Relaxed structures: Pnma Cs2S(001) on I-42m Cu2ZnGeSe4(001)

2 cells of Cs2S(001) on 3 of Cu2ZnGeSe4(001), with [010] along [100]; the film is strained by +3.9% and −1.5% in the plane and −1.0% along its normal. The learned potential PET-MAD placed the film on the substrate, for up to three pairs of terminations. DFT then relaxed up to 6 Å on each side of the interface, with the rest of the substrate held and the rest of the film rigid, and the same atoms of each slab alone.

The interface (32 Cs, 24 Cu, 12 Ge, 16 S, 48 Se and 12 Zn atoms), relaxed in r2SCAN+rVV10:
144
Lattice="5.5615 0 0 0 16.6845 0 0 0 56" pbc="T T F"
Cu 2.776 0.016 7.278
Cu 2.776 5.577 7.278
Cu 2.776 11.139 7.278
Se 4.402 1.509 7.467
Se 1.171 4.062 7.467
Se 4.402 7.07 7.467
Se 1.171 9.623 7.467
Se 4.402 12.632 7.467
Se 1.171 15.185 7.467
Ge 5.56 -0.002 8.939
Zn 2.779 2.779 8.879
Ge 5.56 5.56 8.939
Zn 2.779 8.341 8.879
Ge 5.56 11.121 8.939
Zn 2.779 13.902 8.879
Se 1.375 1.36 10.376
Se 4.185 4.201 10.376
Se 1.375 6.921 10.376
Se 4.185 9.762 10.376
Se 1.375 12.483 10.376
Se 4.185 15.324 10.376
Cu 2.781 0 11.718
Cu 0 2.781 11.718
Cu 2.781 5.561 11.718
Cu 0 8.342 11.718
Cu 2.781 11.123 11.718
Cu 0 13.904 11.718
Se 4.144 1.417 13.063
Se 1.417 4.144 13.063
Se 4.144 6.979 13.063
Se 1.417 9.706 13.063
Se 4.144 12.54 13.063
Se 1.417 15.267 13.063
Zn 0 0 14.502
Ge 2.781 2.781 14.502
Zn 0 5.561 14.502
Ge 2.781 8.342 14.502
Zn 0 11.123 14.502
Ge 2.781 13.904 14.502
Se 1.417 1.417 15.942
Se 4.144 4.144 15.942
Se 1.417 6.979 15.942
Se 4.144 9.706 15.942
Se 1.417 12.54 15.942
Se 4.144 15.267 15.942
Cu 2.781 0 17.286
Cu 0 2.781 17.286
Cu 2.781 5.561 17.286
Cu 0 8.342 17.286
Cu 2.781 11.123 17.286
Cu 0 13.904 17.286
Se 4.198 1.363 18.631
Se 1.363 4.198 18.631
Se 4.198 6.925 18.631
Se 1.363 9.759 18.631
Se 4.198 12.486 18.631
Se 1.363 15.321 18.631
Ge 0 0 20.07
Zn 2.781 2.781 20.07
Ge 0 5.561 20.07
Zn 2.781 8.342 20.07
Ge 0 11.123 20.07
Zn 2.781 13.904 20.07
Se 1.363 1.363 21.51
Se 4.198 4.198 21.51
Se 1.363 6.925 21.51
Se 4.198 9.759 21.51
Se 1.363 12.486 21.51
Se 4.198 15.321 21.51
Cu 0.003 8.345 22.829
Cu 2.794 0.009 22.859
Cu 5.526 2.743 22.853
Cu 2.767 5.543 22.853
Cu 2.782 11.128 22.86
Cu 0.033 13.942 22.872
Se 4.142 6.985 24.15
Se 4.149 1.4 24.244
Se 1.417 4.094 24.162
Se 1.359 9.742 24.177
Se 4.164 12.551 24.176
Se 1.439 15.301 24.232
Zn 5.488 5.419 25.582
Ge 2.733 8.345 25.55
Ge 2.804 13.909 25.647
Zn 0.089 0.088 25.725
Ge 2.804 2.793 25.682
Zn 0.007 11.236 25.697
Se 1.52 6.809 26.962
Cu 5.44 8.311 26.979
Se 4.214 15.251 27.04
Se 4.103 4.16 27.115
Se 3.854 9.87 27.081
Se 1.536 12.505 27.133
Se 1.49 1.51 27.216
Cu 5.329 13.581 28.331
Cu 0.502 3.42 28.359
Cs 3.466 6.503 29.739
Cs 2.435 14.977 29.86
Cs 0.48 9.764 30.109
S 0.531 4.409 30.3
Cs 5.286 0.897 30.391
S 5.254 13.112 30.466
Cs 3.119 3.547 32.157
Cs 2.69 11.971 32.206
S 3.181 8.664 32.418
S 2.603 0.292 32.571
Cs 0.399 6.502 33.071
Cs 5.47 14.822 33.375
Cs 0.091 2.267 34.728
Cs 0.091 10.609 34.728
S 2.872 4.458 35.434
S 2.872 12.8 35.434
Cs 2.872 7.885 35.794
Cs 2.872 16.227 35.794
Cs 0.093 5.401 37.293
Cs 0.093 13.743 37.293
S 0.092 0.486 37.65
S 0.092 8.828 37.65
Cs 2.874 2.678 38.358
Cs 2.874 11.02 38.358
Cs 2.876 6.848 39.886
Cs 2.876 15.19 39.886
S 0.095 4.656 40.586
S 0.095 12.999 40.586
Cs 0.095 1.23 40.946
Cs 0.095 9.573 40.946
Cs 2.875 3.715 42.451
Cs 2.875 12.057 42.451
S 2.874 0.288 42.815
S 2.874 8.63 42.815
Cs 0.093 6.439 43.512
Cs 0.093 14.781 43.512
Cs 0.088 2.292 44.993
Cs 0.088 10.634 44.993
S 2.865 4.383 45.885
S 2.865 12.725 45.885
Cs 2.869 7.782 46.031
Cs 2.869 16.125 46.031
S 0.089 0.423 47.754
Cs 0.089 5.388 47.836
S 0.089 8.765 47.754
Cs 0.089 13.73 47.836
Cs 2.875 2.115 48.704
Cs 2.875 10.457 48.704

The strained slab of Pnma Cs2S(001) alone (32 Cs and 16 S atoms), relaxed in r2SCAN+rVV10:
48
Lattice="5.5615 0 0 0 16.6845 0 0 0 33.6" pbc="T T F"
Cs 2.87 6.292 7.279
Cs 2.87 14.634 7.279
Cs 0.088 1.197 8.151
S 0.089 4.588 8.163
Cs 0.088 9.539 8.151
S 0.089 12.93 8.163
Cs 2.87 3.594 9.884
Cs 2.87 11.937 9.884
S 2.869 0.197 10.044
S 2.869 8.539 10.044
Cs 0.089 6.441 10.943
Cs 0.089 14.784 10.943
Cs 0.09 2.255 12.406
Cs 0.09 10.597 12.406
S 2.872 4.446 13.112
S 2.872 12.788 13.112
Cs 2.872 7.873 13.472
Cs 2.872 16.215 13.472
Cs 0.092 5.389 14.97
Cs 0.092 13.731 14.97
S 0.092 0.474 15.328
S 0.092 8.816 15.328
Cs 2.873 2.666 16.035
Cs 2.873 11.008 16.035
Cs 2.876 6.836 17.564
Cs 2.876 15.178 17.564
S 0.094 4.644 18.263
S 0.094 12.986 18.263
Cs 0.094 1.218 18.624
Cs 0.094 9.56 18.624
Cs 2.874 3.703 20.129
Cs 2.874 12.045 20.129
S 2.874 0.276 20.492
S 2.874 8.618 20.492
Cs 0.093 6.427 21.19
Cs 0.093 14.769 21.19
Cs 0.087 2.28 22.67
Cs 0.087 10.622 22.67
S 2.864 4.371 23.562
S 2.864 12.713 23.562
Cs 2.869 7.77 23.709
Cs 2.869 16.112 23.709
S 0.088 0.411 25.431
S 0.088 8.753 25.431
Cs 0.088 5.376 25.513
Cs 0.088 13.718 25.513
Cs 2.875 2.102 26.381
Cs 2.875 10.444 26.381
